Relaxed structures from a DFT study of these cases:
- an O vacancy with added NH near the interface of amorphous SiO2 on amorphous InGaZnO4
- an O vacancy near the interface of amorphous SiO2 on amorphous InGaZnO4

They can include metastable forms and reference structures, such as a clean host or a free molecule. Learned potentials proposed many of the starting structures, and made any amorphous part.

A periodic cell (Ga20HIn20NO149Si35Zn20), relaxed in r2SCAN:
246
Lattice="11 0 0 0 11 0 0 0 26.3236" pbc="T T T"
O 4.769 10.312 0.023
Si 9.341 10.131 0.066
O 7.651 10.01 0.169
O 9.786 0.604 0.39
O 6.73 1.93 0.393
Zn 0.513 5.789 0.511
O 1.575 7.503 0.509
Zn 8.851 2.188 0.613
O 4.657 3.804 0.568
Ga 6.284 0.193 0.686
O 2.179 2.529 0.691
O 2.127 10.453 0.792
O 9.618 6.052 0.928
In 5.455 5.827 0.979
O 6.717 7.481 1.144
O 10.067 9.092 1.109
In 8.749 7.605 1.84
Ga 0.92 8.768 1.867
Zn 2.99 3.915 1.953
O 9.027 3.34 2.13
In 1.887 1.047 2.169
O 1.078 4.79 2.164
O 6.021 10.802 2.438
Zn 4.581 9.41 2.629
O 4.272 5.438 2.685
Ga 10.673 3.693 2.822
O 2.711 8.483 2.808
O 5.96 2.848 3.146
O 10.933 7.555 3.097
O 0.717 10.3 3.093
O 0.41 2.075 3.229
O 3.498 10.951 3.316
O 3.118 2.571 3.419
Zn 7.845 2.664 3.466
O 8.208 8.665 3.523
Zn 7.499 10.417 3.682
Ga 5.506 4.502 3.785
O 7.013 5.56 3.769
Zn 3.605 7.007 3.751
Zn 0.783 5.972 3.868
In 5.027 1.213 3.998
O 8.562 0.965 4.129
Ga 2.217 9.873 4.107
O 5.138 8.217 4.176
O 10.349 4.615 4.457
Zn 6.874 7.408 4.461
In 10.615 0.699 4.595
In 9.913 8.261 4.827
O 2.375 6.162 4.968
Ga 2.559 2.243 5.155
O 6.284 10.927 5.18
O 1.679 0.626 5.334
In 8.379 5.041 5.415
O 7.323 3.228 5.535
O 4.754 4.58 5.465
O 8.401 7.076 5.672
O 2.337 9.036 5.672
Zn 5.407 9.304 5.821
O 10.316 9.999 5.788
O 4.211 1.799 5.894
O 0.103 7.082 6.163
In 7.92 1.248 6.275
O 10.111 1.962 6.256
O 1.866 3.577 6.274
Zn 10.864 3.759 6.267
Ga 3.153 4.999 6.323
Ga 1.836 7.525 6.538
Ga 5.683 3.579 6.765
O 6.139 8.07 7.166
O 4.173 10.155 7.16
In 1.847 10.557 7.165
O 9.499 4.897 7.27
O 6.143 1.929 7.543
O 2.983 6.422 7.465
Ga 10.048 6.687 7.646
Ga 4.58 0.952 7.686
O 6.626 4.974 7.68
Zn 9.815 10.078 7.699
H 4.202 9.444 7.821
N 7.946 10.759 7.828
O 3.995 3.923 7.907
Ga 7.471 8.947 8.052
O 2.804 1.205 8.242
O 1.674 8.7 8.245
Zn 10.406 1.766 8.271
O 9.207 8.198 8.255
Ga 2.435 3 8.45
O 0.293 0.062 8.464
O 8.58 2.317 8.49
Zn 5.743 6.661 8.492
Ga 7.902 4.024 8.687
O 0.621 3.288 8.773
O 0.399 6.225 8.882
Ga 7.184 1.022 9.14
In 2.363 7.004 9.445
O 5.249 0.451 9.464
O 4.381 7.715 9.564
Ga 10.8 4.69 9.679
O 6.621 3.239 9.891
Zn 4.874 4.017 9.858
O 8.963 4.96 9.916
O 6.961 8.849 9.861
Zn 0.947 9.595 9.938
O 3.165 2.988 10.266
In 5.016 9.55 10.288
O 6.286 6.057 10.488
O 3.495 5.533 10.596
O 7.723 0.554 10.892
O 2.974 10.096 10.896
O 10.409 10.281 10.884
In 3.045 1.106 11.009
In 8.511 9.484 11.05
O 1.431 8.011 11.145
Ga 7.949 5.823 11.258
O 9.705 2.494 11.403
O 0.524 4.933 11.369
Ga 4.792 6.624 11.417
Zn 2.357 4.239 11.54
In 7.635 2.571 11.645
O 8.993 7.273 11.739
Ga 10.539 0.895 11.8
O 1.225 1.624 11.961
O 4.824 8.414 12.16
O 5.661 2.48 12.347
In 0.192 6.873 12.381
Zn 10.418 3.833 12.602
O 7.672 4.549 12.567
In 2.691 8.924 12.813
O 7.623 9.425 12.966
O 3.549 1.124 13.088
O 4.62 5.644 13.124
O 9.923 0.051 13.393
O 2.243 6.83 13.411
Si 5.071 1.504 13.536
O 2.47 4.141 13.479
O 5.882 0.085 13.573
Zn 7.885 0.23 13.669
O 10.223 5.497 13.667
Zn 8.563 7.845 13.669
O 10.459 8.387 13.703
Ga 5.794 9.153 13.651
O 1.379 10.201 13.806
In 6.071 4.119 13.929
Si 3.155 5.574 13.926
In 1.843 2.039 14
O 8.166 2.093 14.034
O 10.81 2.688 14.134
Si 10.837 9.901 14.147
O 6.63 7.688 14.479
O 4.074 9.18 14.564
O 5.146 2.464 14.807
Si 9.427 2.529 14.979
Si 9.769 5.423 15.214
O 3.437 5.63 15.518
O 8.67 6.626 15.458
O 9.071 4.011 15.555
O 6.394 5.222 15.575
Si 7.009 6.664 15.686
O 10.348 10.021 15.703
O 2.121 2.008 15.972
O 0.065 5.647 16.132
Si 4.056 9.68 16.124
O 9.711 1.538 16.222
O 5.383 10.596 16.262
O 2.741 10.498 16.549
O 7.892 10.742 16.491
Si 9.494 10.998 16.659
Si 3.598 5.094 17.041
Si 2.473 1.002 17.148
O 4.411 3.724 17.076
O 6.668 7.327 17.115
O 4.261 8.459 17.147
Si 6.509 0.173 17.25
O 6.326 1.77 17.417
Si 0.591 5.493 17.639
O 2.099 4.918 17.654
Si 5.27 7.469 17.926
O 3.795 1.403 18.017
Si 4.973 2.51 17.952
O 4.44 6.094 18.008
O 1.264 0.958 18.218
O 9.932 10.757 18.186
O 0.576 6.992 18.263
O 10.588 4.546 18.492
O 6.444 10.504 18.723
Si 10.919 0.719 19.046
O 10.065 2.072 19.293
O 5.359 3.077 19.429
O 5.741 8.052 19.373
O 2.603 8.096 19.599
Si 1.149 7.386 19.707
Si 10.341 3.58 19.765
Si 5.859 9.593 19.912
O 4.332 9.957 20.33
O 3.124 4.032 20.42
O 0.293 0.049 20.458
O 0.161 8.415 20.468
O 1.317 6.036 20.568
O 0.658 3.521 20.689
Si 4.702 3.85 20.667
O 9.108 4.127 20.688
O 5.283 5.354 20.865
Si 3.328 8.814 20.865
Si 1.776 4.588 21.089
Si 0.612 9.732 21.315
O 6.717 9.785 21.257
O 4.048 7.649 21.749
O 2.177 9.569 21.71
O 4.937 3.008 22.028
Si 5.031 6.404 22.068
Si 8.816 3.971 22.271
O 6.492 6.97 22.414
O 7.521 3.052 22.522
O 1.942 4.741 22.683
O 10.83 9.829 22.701
O 8.904 8.055 22.819
Si 6.753 10.379 22.781
O 6.066 0.841 22.883
Si 6.094 2.442 22.997
O 10.15 3.406 22.985
O 8.553 5.418 23.02
O 8.338 10.631 23.069
Si 7.866 6.895 23.214
O 4.403 5.563 23.332
Si 9.432 9.494 23.382
O 6.113 9.371 23.846
Si 2.95 5.06 23.891
O 5.769 2.909 24.516
Si 10.582 3.427 24.552
O 2.406 6.335 24.748
O 0.754 2.341 24.784
O 2.995 3.685 24.759
O 7.606 6.941 24.823
O 9.693 9.448 24.964
O 3.004 0.923 25.093
O 10.938 4.919 25.125
O 2.857 9.083 25.06
O 9.151 3.174 25.314
Si 2.261 2.368 25.399
In 8.727 5.267 25.608
In 6.221 8.461 25.648
Si 2.79 7.582 25.717
Si 3.168 10.481 25.87
Si 5.953 3.25 26.086
O 4.34 7.304 26.221
O 6.895 4.579 26.3

A periodic cell (Ga20HIn20NO149Si35Zn20, charge +1, net moment 1 μB), relaxed in r2SCAN:
246
Lattice="11 0 0 0 11 0 0 0 26.3236" pbc="T T T"
Si 9.366 10.145 0.058
O 4.793 10.311 0.066
O 7.679 10.015 0.205
O 9.831 0.611 0.386
O 6.757 1.931 0.426
Zn 8.884 2.188 0.541
Zn 0.53 5.812 0.468
O 1.601 7.517 0.498
O 4.685 3.797 0.584
Ga 6.313 0.191 0.73
O 2.186 2.536 0.677
O 2.154 10.45 0.796
O 9.633 6.07 0.886
In 5.47 5.824 0.973
O 6.703 7.499 1.143
O 10.103 9.107 1.095
In 8.746 7.634 1.753
Ga 0.948 8.79 1.837
Zn 3.006 3.912 1.929
O 9.057 3.37 2.049
O 1.095 4.803 2.131
In 1.911 1.057 2.155
O 6.047 10.81 2.494
Zn 4.585 9.419 2.622
O 4.268 5.445 2.683
Ga 10.689 3.71 2.775
O 2.73 8.494 2.813
O 10.974 7.56 3.065
O 0.732 10.322 3.068
O 0.422 2.098 3.205
O 5.947 2.833 3.179
Zn 7.827 2.663 3.29
O 3.121 2.573 3.407
O 3.516 10.953 3.35
O 8.206 8.663 3.46
O 6.996 5.538 3.702
Zn 3.611 7.012 3.748
Zn 7.555 10.425 3.724
Ga 5.48 4.494 3.79
Zn 0.826 5.974 3.798
In 5.056 1.185 4.042
O 8.539 1.047 4.098
Ga 2.213 9.879 4.103
O 5.14 8.235 4.201
Zn 6.872 7.399 4.344
O 10.35 4.632 4.418
In 10.598 0.712 4.525
In 9.9 8.204 4.755
O 2.361 6.184 4.974
Ga 2.524 2.236 5.126
O 1.631 0.626 5.332
In 8.385 5.048 5.33
O 6.383 10.928 5.279
O 4.732 4.593 5.473
O 7.263 3.303 5.59
O 8.355 7.073 5.623
O 10.124 10.011 5.641
O 2.216 9.047 5.675
Zn 5.468 9.281 5.847
O 4.166 1.769 5.883
O 10.105 1.97 6.215
O 1.838 3.581 6.24
Zn 10.852 3.774 6.221
O 0.064 7.102 6.175
In 7.952 1.386 6.267
Ga 3.123 4.99 6.325
Ga 1.814 7.502 6.52
Ga 5.662 3.609 6.783
O 4.145 10.135 7.118
O 9.448 4.891 7.248
In 1.806 10.555 7.169
O 6.14 8.105 7.262
O 6.089 1.914 7.525
O 2.966 6.423 7.469
Zn 9.766 9.999 7.519
Ga 4.514 0.935 7.647
Ga 10.032 6.662 7.646
O 6.554 4.969 7.779
H 4.173 9.443 7.799
N 7.852 10.753 7.842
O 3.963 3.91 7.907
O 2.741 1.187 8.236
Zn 10.402 1.778 8.245
O 9.214 8.203 8.248
Ga 7.471 8.88 8.206
O 1.654 8.708 8.271
O 0.148 0.013 8.369
O 8.543 2.301 8.377
Ga 2.427 2.988 8.489
Zn 5.673 6.631 8.507
Ga 7.922 4.032 8.665
O 0.608 3.272 8.788
O 0.382 6.207 8.875
Ga 7.003 1.205 9.182
O 5.166 0.448 9.449
In 2.353 7.002 9.456
O 4.378 7.707 9.581
Ga 10.799 4.681 9.7
O 6.649 3.126 9.882
Zn 4.909 4.016 9.878
O 8.954 4.942 9.922
Zn 0.853 9.537 9.92
O 6.974 8.839 9.986
O 3.192 2.971 10.277
In 5.001 9.544 10.313
O 6.252 5.969 10.515
O 3.48 5.527 10.603
O 7.687 0.561 10.811
O 2.992 10.083 10.943
O 10.403 10.315 10.895
In 3.063 1.093 11.048
O 1.407 8.004 11.143
In 8.498 9.563 11.177
Ga 7.936 5.803 11.283
O 9.709 2.478 11.412
O 0.529 4.925 11.377
Ga 4.78 6.605 11.446
Zn 2.364 4.221 11.554
In 7.656 2.512 11.736
O 8.969 7.258 11.763
Ga 10.571 0.903 11.856
O 1.246 1.648 11.982
O 4.835 8.391 12.177
O 5.655 2.45 12.347
In 0.19 6.865 12.399
Zn 10.427 3.828 12.611
O 7.666 4.515 12.58
In 2.689 8.921 12.831
O 3.549 1.11 13.123
O 4.612 5.622 13.137
O 7.644 9.435 13.082
O 9.907 0.035 13.413
O 2.245 6.825 13.412
O 2.461 4.137 13.493
O 5.885 0.07 13.597
Si 5.075 1.487 13.554
O 10.22 5.489 13.674
Zn 8.563 7.805 13.695
O 10.461 8.379 13.713
Ga 5.788 9.125 13.68
O 1.372 10.202 13.807
Si 3.149 5.568 13.944
Zn 7.868 0.183 13.96
In 1.859 2.047 14.037
In 6.06 4.118 13.951
O 8.175 2.081 14.069
O 10.815 2.676 14.13
Si 10.837 9.891 14.162
O 6.602 7.625 14.466
O 4.068 9.164 14.577
O 5.159 2.455 14.818
Si 9.446 2.535 15
Si 9.781 5.428 15.229
O 3.442 5.623 15.53
O 8.668 6.621 15.464
O 9.096 4.013 15.577
O 6.413 5.186 15.609
Si 7.004 6.639 15.697
O 10.356 10.012 15.722
O 2.108 2.009 16.008
O 0.081 5.673 16.13
Si 4.051 9.668 16.139
O 9.746 1.541 16.234
O 5.388 10.577 16.261
O 7.894 10.782 16.408
O 2.742 10.496 16.552
Si 9.507 0.004 16.666
O 4.401 3.708 17.087
Si 3.6 5.085 17.057
O 6.666 7.329 17.11
Si 6.515 0.168 17.238
Si 2.465 0.989 17.174
O 4.259 8.451 17.163
O 6.316 1.759 17.423
Si 0.597 5.511 17.644
O 2.099 4.919 17.663
Si 5.274 7.461 17.937
O 3.789 1.392 18.041
Si 4.966 2.501 17.97
O 4.451 6.083 18.015
O 1.248 0.914 18.233
O 9.887 10.766 18.204
O 0.594 7.009 18.267
O 10.579 4.567 18.479
O 6.508 10.47 18.695
Si 10.894 0.722 19.062
O 10.061 2.091 19.281
O 5.368 3.073 19.439
O 5.76 8.042 19.377
O 2.626 8.112 19.592
Si 1.175 7.399 19.71
Si 10.339 3.6 19.752
Si 5.894 9.587 19.899
O 4.368 9.973 20.298
O 3.134 4.021 20.422
O 0.248 0.061 20.482
O 0.189 8.426 20.475
O 1.351 6.048 20.567
O 0.663 3.538 20.666
Si 4.712 3.858 20.673
O 9.11 4.151 20.678
Si 3.353 8.845 20.848
O 5.28 5.37 20.855
Si 1.788 4.59 21.082
O 6.744 9.785 21.247
Si 0.629 9.746 21.32
O 4.068 7.683 21.745
O 2.205 9.62 21.68
O 4.957 3.033 22.042
Si 5.037 6.425 22.056
Si 8.832 3.986 22.262
O 6.504 6.977 22.408
O 7.542 3.065 22.526
O 1.95 4.731 22.68
O 10.87 9.813 22.723
O 8.916 8.061 22.813
Si 6.784 10.392 22.765
O 6.091 0.851 22.859
Si 6.117 2.449 22.995
O 10.181 3.425 22.951
O 8.566 5.425 23.034
O 8.37 10.643 23.046
Si 7.875 6.907 23.21
O 4.408 5.585 23.321
Si 9.452 9.498 23.372
O 6.142 9.398 23.846
Si 2.962 5.068 23.879
O 5.799 2.888 24.528
Si 10.614 3.432 24.515
O 2.411 6.343 24.737
O 0.784 2.344 24.756
O 3.023 3.698 24.759
O 7.611 6.953 24.822
O 9.686 9.451 24.96
O 3.039 0.928 25.102
O 10.961 4.918 25.107
O 2.897 9.093 25.057
O 9.171 3.174 25.259
Si 2.285 2.375 25.384
In 8.743 5.262 25.57
In 6.224 8.47 25.634
Si 2.813 7.586 25.7
Si 3.199 10.486 25.874
Si 5.978 3.245 26.092
O 4.359 7.296 26.204
O 6.919 4.576 26.3

A periodic cell (Ga20HIn20NO149Si35Zn20, charge +1, net moment 1 μB), relaxed in r2SCAN:
246
Lattice="11 0 0 0 11 0 0 0 26.3236" pbc="T T T"
Si 9.332 10.099 0.117
O 4.718 10.281 0.134
O 7.638 9.986 0.164
O 6.731 1.911 0.388
O 9.771 0.562 0.51
O 1.572 7.473 0.531
Zn 8.849 2.17 0.603
O 4.658 3.778 0.551
Zn 0.482 5.783 0.568
Ga 6.289 0.175 0.688
O 2.163 2.52 0.697
O 2.042 10.411 0.796
In 5.451 5.811 0.93
O 9.578 6.019 0.999
O 6.695 7.479 1.167
O 10.017 9.041 1.175
Zn 3.029 3.889 1.925
In 8.685 7.566 1.935
Ga 0.916 8.737 1.885
In 1.859 1.021 2.148
O 9.053 3.264 2.185
O 1.098 4.769 2.208
O 6.082 10.829 2.455
Zn 4.628 9.406 2.568
O 4.331 5.406 2.67
Ga 10.699 3.671 2.848
O 2.684 8.469 2.842
O 10.954 7.493 3.099
O 6.024 2.879 3.169
O 0.709 10.241 3.175
O 3.505 10.948 3.221
O 0.442 2.053 3.288
O 3.154 2.551 3.387
Zn 7.869 2.502 3.454
Zn 3.674 6.989 3.669
O 8.224 8.594 3.706
Ga 5.576 4.538 3.801
Zn 7.393 10.311 3.836
In 5.015 1.228 3.929
O 7.045 5.65 3.934
Zn 0.839 5.945 3.919
O 5.175 8.198 4.092
Ga 2.288 9.879 4.118
O 8.537 0.855 4.268
O 10.386 4.565 4.503
In 10.617 0.656 4.609
Zn 6.881 7.432 4.837
In 10.04 8.257 4.815
O 2.461 6.221 4.97
Ga 2.543 2.263 5.102
O 6.086 10.873 5.182
O 1.725 0.613 5.297
In 8.44 4.976 5.382
O 4.755 4.58 5.451
O 7.287 3.203 5.612
O 2.805 9.161 5.743
Zn 4.993 9.268 5.748
O 4.22 1.868 5.861
O 8.691 7 5.861
O 10.645 9.922 5.882
O 0.31 7.128 6.13
O 1.841 3.601 6.19
O 10.135 1.856 6.335
Zn 10.867 3.658 6.34
Ga 3.144 4.981 6.29
In 7.936 1.327 6.393
Ga 2.049 7.608 6.516
Ga 5.636 3.54 6.745
O 6.181 7.848 6.827
In 1.586 10.553 7.115
O 9.472 4.804 7.291
O 3.224 6.452 7.434
N 7.902 10.41 7.372
Ga 10.076 6.647 7.469
H 5.861 10.301 7.524
Ga 4.426 0.999 7.576
O 6.048 1.873 7.639
O 4.882 10.174 7.574
O 6.508 4.937 7.71
Zn 9.782 9.917 7.68
O 3.926 3.875 7.88
Ga 7.472 8.588 7.93
O 2.672 1.145 8.099
Zn 5.295 6.601 8.106
O 1.721 8.71 8.158
O 9.227 8.068 8.321
Zn 10.292 1.722 8.428
O 8.428 2.263 8.427
Ga 2.388 2.953 8.492
O 0.132 10.984 8.547
Ga 7.903 4.075 8.645
O 0.56 3.24 8.74
O 0.46 6.137 8.715
Ga 6.706 1.496 9.435
In 2.302 7.009 9.424
O 4.361 7.665 9.522
Ga 10.787 4.705 9.632
O 6.885 9.023 9.645
O 4.95 0.702 9.738
Zn 4.849 4.17 9.862
O 8.953 4.92 9.924
O 6.603 3.305 9.96
In 4.841 9.6 9.983
Zn 0.948 9.68 10.032
O 3.13 3.001 10.245
O 6.258 6.017 10.527
O 3.467 5.562 10.573
O 7.637 0.655 10.774
O 2.845 10.117 10.833
In 8.392 9.603 10.959
O 10.342 10.3 10.959
In 3.178 1.128 11.087
O 1.369 8.001 11.083
O 0.515 4.968 11.311
Ga 7.922 5.816 11.262
O 9.757 2.464 11.414
Ga 4.788 6.706 11.356
Zn 2.341 4.261 11.519
O 8.956 7.284 11.691
In 7.731 2.571 11.845
Ga 10.599 0.882 11.907
O 1.287 1.616 12.004
O 4.792 8.512 12.052
O 5.696 2.462 12.355
In 0.137 6.907 12.363
Zn 10.506 3.841 12.59
O 7.674 4.569 12.61
In 2.693 8.932 12.78
O 7.597 9.485 12.879
O 4.581 5.715 13.09
O 3.601 1.105 13.154
O 2.203 6.865 13.381
O 9.926 0.056 13.481
O 2.461 4.173 13.451
Si 5.121 1.529 13.588
Zn 8.52 7.882 13.584
Ga 5.772 9.194 13.571
O 5.94 0.123 13.693
O 10.242 5.497 13.65
O 10.415 8.383 13.719
O 1.367 10.16 13.791
Zn 7.918 0.168 13.891
In 6.001 4.219 13.908
Si 3.127 5.621 13.905
In 1.892 2.08 14.033
O 8.209 2.085 14.038
O 10.84 2.698 14.126
Si 10.839 9.875 14.189
O 6.639 7.733 14.406
O 4.083 9.2 14.528
O 5.151 2.547 14.812
Si 9.466 2.55 14.988
Si 9.767 5.455 15.198
O 8.656 6.647 15.415
O 9.093 4.03 15.547
O 3.422 5.644 15.492
O 6.361 5.293 15.559
Si 7.003 6.726 15.643
O 10.375 10.004 15.753
O 2.103 2.052 16.006
O 0.05 5.699 16.13
Si 4.053 9.693 16.097
O 9.749 1.546 16.219
O 5.389 10.584 16.284
O 7.901 10.785 16.438
O 2.747 10.538 16.496
Si 9.512 0.012 16.674
Si 3.597 5.118 17.024
O 4.393 3.737 17.07
O 6.652 7.421 17.053
O 4.213 8.465 17.12
Si 6.517 0.184 17.25
Si 2.469 1.014 17.155
O 6.316 1.781 17.404
O 2.098 4.963 17.639
Si 0.587 5.534 17.635
Si 4.966 2.529 17.946
Si 5.261 7.505 17.891
O 3.792 1.416 18.023
O 4.466 6.111 17.974
O 1.259 0.92 18.221
O 9.898 10.781 18.213
O 0.575 7.024 18.276
O 10.592 4.574 18.486
O 6.494 10.521 18.727
Si 10.913 0.73 19.063
O 10.079 2.098 19.285
O 5.742 8.077 19.339
O 5.367 3.104 19.415
O 2.612 8.119 19.607
Si 1.157 7.409 19.72
Si 10.353 3.607 19.758
Si 5.881 9.605 19.907
O 4.355 9.977 20.328
O 3.139 4.059 20.419
O 0.275 0.07 20.483
O 0.172 8.435 20.489
O 1.33 6.058 20.579
O 0.672 3.538 20.679
Si 4.717 3.874 20.659
O 9.127 4.15 20.695
O 5.3 5.377 20.87
Si 3.342 8.841 20.867
Si 1.787 4.605 21.086
Si 0.619 9.752 21.334
O 6.731 9.769 21.266
O 2.191 9.603 21.711
O 4.064 7.674 21.754
O 4.958 3.023 22.015
Si 5.036 6.422 22.075
Si 8.832 3.979 22.274
O 6.496 6.984 22.443
O 7.544 3.048 22.517
O 1.943 4.734 22.685
O 10.842 9.837 22.727
Si 6.754 10.374 22.788
O 6.078 0.843 22.862
O 8.923 8.051 22.872
Si 6.111 2.443 22.977
O 10.164 3.422 22.999
O 8.555 5.415 23.043
O 8.334 10.613 23.114
Si 7.874 6.892 23.234
O 4.401 5.572 23.334
Si 9.451 9.497 23.422
Si 2.955 5.045 23.888
O 6.077 9.4 23.87
O 5.785 2.904 24.502
Si 10.584 3.425 24.566
O 0.749 2.331 24.797
O 2.999 3.662 24.753
O 2.401 6.305 24.765
O 7.601 6.93 24.847
O 9.731 9.466 25.007
O 2.995 0.896 25.135
O 2.844 9.06 25.082
O 10.928 4.912 25.172
O 9.152 3.16 25.326
Si 2.259 2.354 25.401
In 8.735 5.267 25.627
In 6.226 8.445 25.643
Si 2.778 7.554 25.724
Si 3.132 10.45 25.905
Si 5.96 3.23 26.07
O 4.335 7.293 26.223
O 6.904 4.556 26.312

A periodic cell (Ga20HIn20NO149Si35Zn20, charge +2), relaxed in r2SCAN:
246
Lattice="11 0 0 0 11 0 0 0 26.3236" pbc="T T T"
Si 9.329 10.088 0.109
O 4.742 10.272 0.116
O 7.637 9.961 0.187
O 6.734 1.885 0.42
O 9.769 0.551 0.507
O 1.565 7.465 0.514
Zn 8.845 2.154 0.597
O 4.659 3.74 0.585
Zn 0.452 5.788 0.572
Ga 6.292 0.147 0.733
O 2.17 2.491 0.735
O 2.081 10.395 0.821
In 5.412 5.792 0.908
O 9.54 6.024 0.985
O 6.606 7.496 1.169
O 10.017 9.036 1.17
In 8.607 7.587 1.847
Ga 0.952 8.741 1.86
Zn 3.031 3.864 1.956
In 1.907 0.997 2.195
O 9.076 3.224 2.188
O 1.087 4.726 2.182
O 6.082 10.79 2.511
O 4.327 5.406 2.68
Zn 4.646 9.373 2.665
O 2.768 8.455 2.824
Ga 10.722 3.611 2.86
O 0.034 7.482 3.067
O 6.032 2.837 3.189
O 0.759 10.242 3.152
O 3.531 10.93 3.328
O 0.485 2.023 3.357
O 3.172 2.541 3.449
Zn 7.882 2.467 3.447
Zn 3.71 6.99 3.735
O 8.184 8.543 3.656
Ga 5.569 4.508 3.784
Zn 0.867 5.905 3.846
O 7.033 5.623 3.914
Zn 7.434 10.283 3.861
In 5.051 1.2 4.008
Ga 2.282 9.82 4.137
O 8.576 0.831 4.251
O 5.17 8.235 4.282
O 10.394 4.538 4.496
In 10.67 0.598 4.657
In 9.99 8.144 4.738
O 2.449 6.151 4.942
Zn 6.864 7.401 4.854
Ga 2.57 2.213 5.166
O 6.206 10.88 5.304
O 1.762 0.564 5.418
In 8.428 4.932 5.352
O 4.789 4.58 5.456
O 7.303 3.155 5.617
O 2.671 9.017 5.716
O 10.546 9.818 5.748
O 8.611 6.957 5.842
O 4.273 1.876 5.923
Zn 5.064 9.303 5.987
O 0.209 7.006 6.097
O 10.138 1.875 6.315
O 1.893 3.561 6.293
Zn 10.9 3.672 6.299
Ga 3.187 4.986 6.294
In 7.943 1.253 6.357
Ga 1.925 7.504 6.463
Ga 5.663 3.52 6.745
O 6.239 7.932 6.968
O 9.46 4.758 7.279
In 2.039 10.49 7.254
O 3.054 6.416 7.442
Ga 10.03 6.587 7.485
Ga 4.518 0.972 7.648
Zn 10.131 9.711 7.623
O 4.281 10.145 7.582
N 8.261 10.525 7.586
O 6.14 1.843 7.659
O 6.589 4.917 7.697
O 4.016 3.918 7.903
Ga 7.544 8.774 7.937
O 2.764 1.26 8.24
O 1.517 8.639 8.168
Zn 10.379 1.679 8.317
O 9.254 8.066 8.307
Ga 2.405 3.047 8.441
Zn 5.626 6.603 8.355
O 8.514 2.246 8.492
H 8.273 10.936 8.524
O 0.312 10.995 8.456
Ga 7.981 4.048 8.606
O 0.569 3.237 8.772
O 0.392 6.125 8.757
In 2.274 6.976 9.385
Ga 6.751 1.526 9.476
O 4.341 7.645 9.493
O 5.026 0.705 9.735
Ga 10.778 4.668 9.665
O 6.87 9.061 9.654
Zn 4.842 4.159 9.83
In 4.782 9.61 9.777
O 8.945 4.94 9.929
O 6.629 3.329 9.977
Zn 0.92 9.649 9.975
O 3.144 3.061 10.243
O 6.24 6.09 10.435
O 3.448 5.588 10.577
O 2.818 10.115 10.72
O 10.299 10.339 10.822
O 7.682 0.694 10.853
In 3.11 1.131 10.919
In 8.374 9.555 11
O 1.353 8.022 11.076
Ga 7.899 5.862 11.211
O 0.519 4.984 11.332
Ga 4.748 6.746 11.327
O 9.779 2.539 11.415
Zn 2.357 4.279 11.52
O 8.912 7.337 11.679
Ga 10.566 0.903 11.81
In 7.767 2.674 11.85
O 1.26 1.608 11.938
O 4.751 8.523 12.039
O 5.733 2.507 12.381
In 0.14 6.915 12.361
Zn 10.588 3.852 12.629
O 7.606 4.664 12.591
In 2.679 8.96 12.728
O 7.571 9.48 12.925
O 3.593 1.091 13.006
O 4.542 5.723 13.067
O 9.883 0.054 13.368
O 2.42 4.176 13.45
O 2.174 6.881 13.378
Si 5.078 1.512 13.521
O 10.224 5.514 13.646
Zn 8.497 7.869 13.612
Ga 5.722 9.181 13.561
O 5.912 0.128 13.681
O 10.391 8.407 13.677
O 1.337 10.204 13.731
Zn 7.888 0.205 13.831
In 5.938 4.254 13.873
Si 3.089 5.627 13.897
In 1.891 2.018 13.96
O 8.197 2.106 14.022
O 10.838 2.678 14.133
Si 10.807 9.907 14.128
O 6.586 7.694 14.374
O 4.042 9.213 14.513
O 5.031 2.561 14.735
Si 9.452 2.561 14.986
Si 9.749 5.468 15.196
O 8.625 6.659 15.388
O 9.075 4.042 15.527
O 6.357 5.258 15.548
O 3.412 5.64 15.478
Si 6.966 6.708 15.629
O 10.332 10.05 15.682
O 2.15 2.021 15.931
O 0.016 5.71 16.141
Si 4.018 9.679 16.093
O 9.707 1.561 16.218
O 5.354 10.572 16.27
O 7.868 10.784 16.421
O 2.709 10.516 16.502
Si 9.475 0.019 16.652
O 4.385 3.727 17.046
Si 3.57 5.102 17.011
O 6.612 7.4 17.033
Si 2.448 1.007 17.131
O 4.18 8.441 17.099
Si 6.484 0.175 17.237
O 6.276 1.774 17.37
O 2.069 4.924 17.61
Si 0.562 5.511 17.644
Si 4.942 2.524 17.946
Si 5.226 7.49 17.885
O 3.757 1.418 18.01
O 4.432 6.094 17.966
O 1.203 0.978 18.152
O 9.886 10.767 18.178
O 0.571 6.994 18.293
O 10.568 4.544 18.484
O 6.461 10.518 18.713
Si 10.888 0.725 19.037
O 10.034 2.075 19.294
O 5.72 8.07 19.32
O 5.348 3.091 19.41
O 2.603 8.088 19.622
Si 1.15 7.377 19.74
Si 10.324 3.584 19.767
Si 5.858 9.597 19.898
O 4.333 9.963 20.322
O 0.303 0.038 20.425
O 3.119 4.018 20.412
O 0.16 8.404 20.5
O 1.32 6.022 20.594
O 0.652 3.503 20.672
Si 4.698 3.859 20.663
O 9.113 4.141 20.713
O 5.263 5.369 20.862
Si 3.329 8.825 20.878
Si 1.771 4.561 21.09
O 6.718 9.759 21.249
Si 0.608 9.737 21.32
O 2.175 9.585 21.717
O 4.061 7.67 21.767
O 4.953 3.022 22.023
Si 5.02 6.406 22.08
Si 8.823 3.968 22.295
O 6.489 6.95 22.441
O 7.534 3.042 22.545
O 1.935 4.669 22.69
O 10.808 9.857 22.697
O 6.057 0.832 22.844
Si 6.732 10.363 22.773
O 8.908 8.042 22.876
Si 6.099 2.428 22.988
O 10.161 3.409 23.011
O 8.549 5.403 23.079
O 8.307 10.605 23.111
Si 7.859 6.886 23.247
O 4.381 5.554 23.337
Si 9.432 9.495 23.41
O 6.052 9.38 23.843
Si 2.933 5.033 23.89
O 5.77 2.861 24.524
Si 10.582 3.411 24.576
O 2.354 6.317 24.717
O 0.75 2.325 24.829
O 2.984 3.677 24.801
O 7.577 6.936 24.86
O 9.725 9.47 24.994
O 2.842 9.065 25.078
O 3 0.896 25.154
O 10.908 4.904 25.181
O 9.146 3.143 25.331
Si 2.259 2.349 25.434
In 8.713 5.251 25.605
In 6.165 8.45 25.626
Si 2.756 7.546 25.691
Si 3.149 10.445 25.91
Si 5.955 3.198 26.089
O 4.311 7.253 26.167
O 6.89 4.537 26.314
